Relaxed surfaces of SiPN3 (Pmn21)

Miller indices refer to the conventional cell with roughly a = 9.1 Å, b = 5.2 Å, c = 4.7 Å. A slab's termination, or an adsorbate's site, needn't be the most stable one. Unless it was free, the lattice is the bulk crystal's, which may come from another functional.

A (110) slab (36 N, 12 P and 12 Si atoms), relaxed in r2SCAN+rVV10:
60
Lattice="4.6659 0 0 0 10.4516 0 0 0 25.9895" pbc="T T F"
N 1.534 4.65 6.783
N 1.56 9.644 7.033
N 4.464 2.478 7.348
Si 0.048 9.113 7.326
N 4.105 7.645 7.399
P 0.537 3.85 7.701
N 3.807 10.425 8.044
Si 2.438 4.967 8.166
N 4.107 4.98 8.287
P 2.199 10.032 8.409
P 4.561 1.388 8.469
Si 0.062 6.589 8.489
N 1.754 6.452 8.888
N 1.453 0.997 8.957
N 1.653 3.679 9.065
N 2.137 9.023 9.633
N 3.884 1.938 9.887
Si 2.197 2.309 9.852
P 2.387 7.514 9.951
N 3.998 7.058 10.094
N 1.644 7.18 11.436
Si 4.575 1.524 11.454
N 1.573 2.08 11.468
P 0.035 6.744 11.565
N 4.232 0.014 11.851
N 4.41 5.241 11.956
N 3.842 2.746 12.547
N 4.052 7.802 12.63
P 2.257 2.388 12.926
Si 2.367 7.59 13.027
Si 0.034 9.401 12.962
P 4.59 4.151 13.063
N 1.509 3.793 13.442
N 1.719 9.189 13.36
N 2.077 1.299 14.034
N 1.899 6.526 14.138
P 2.368 10.247 14.424
N 3.906 4.46 14.522
Si 2.243 5.015 14.536
N 3.977 9.811 14.554
N 1.665 9.933 15.896
P 0.054 9.477 16.038
Si 4.53 4.23 16.137
N 1.551 4.601 16.102
N 4.47 7.968 16.356
N 3.986 2.861 16.925
N 3.786 5.542 17.033
N 4.087 0.087 17.102
P 2.228 5.152 17.521
Si 2.395 10.402 17.5
P 4.532 6.959 17.58
N 1.774 1.559 17.702
Si 0.105 1.573 17.823
N 1.474 6.566 17.945
P 2.87 2.689 18.288
N 2.131 4.062 18.641
N 1.772 9.346 18.59
Si 2.381 7.878 18.663
N 3.893 7.347 18.957
N 3.867 1.889 19.207

A (101) slab (36 N, 12 P and 12 Si atoms), relaxed in r2SCAN+rVV10 with the first 20 atoms held:
60
Lattice="5.2401 0 0 0 10.1758 0 0 0 25.4556" pbc="T T F"
Si 4.803 1.635 11.006
Si 0.437 6.723 11.006
N 5.195 3.168 11.277
N 0.045 8.256 11.277
N 3.245 5.081 11.953
N 1.995 10.169 11.953
N 4.553 0.536 12.332
N 0.687 5.624 12.332
Si 4.803 4.276 12.369
Si 0.437 9.364 12.369
P 3.101 0.559 13.082
P 2.139 5.647 13.082
N 2.653 1.977 13.584
N 2.587 7.065 13.584
N 4.553 3.833 14.033
N 0.687 8.921 14.033
N 1.995 4.456 14.256
N 3.245 9.544 14.256
P 3.101 3.209 14.449
P 2.139 8.297 14.449
N 4.791 0.186 7.424
N 0.449 5.274 7.424
N 1.779 2.432 7.933
N 3.461 7.52 7.933
Si 0.354 1.357 8.229
Si 4.886 6.445 8.229
Si 0.825 3.926 8.253
Si 4.415 9.014 8.253
N 4.633 2.836 8.397
N 0.607 7.924 8.397
P 3.085 2.743 8.918
P 2.155 7.831 8.918
N 2.459 4.21 9.38
N 2.781 9.298 9.38
N 0.683 0.815 9.885
N 4.557 5.903 9.885
N 3.237 1.556 10.091
N 2.003 6.644 10.091
P 2.153 0.327 10.35
P 3.087 5.415 10.35
Si 0.419 4.601 15.197
Si 4.821 9.688 15.197
N 5.209 1.072 15.308
N 0.031 6.16 15.308
N 3.244 2.941 16.053
N 1.996 8.029 16.053
Si 4.82 2.082 16.543
N 0.662 3.49 16.499
Si 0.42 7.17 16.543
N 4.578 8.578 16.499
P 2.092 3.251 17.278
P 3.148 8.339 17.278
N 4.436 1.329 17.992
N 0.804 6.417 17.992
P 2.982 0.856 18.101
N 1.831 1.911 18.102
N 2.685 4.451 18.138
P 2.258 5.944 18.101
N 3.409 6.999 18.102
N 2.555 9.539 18.138
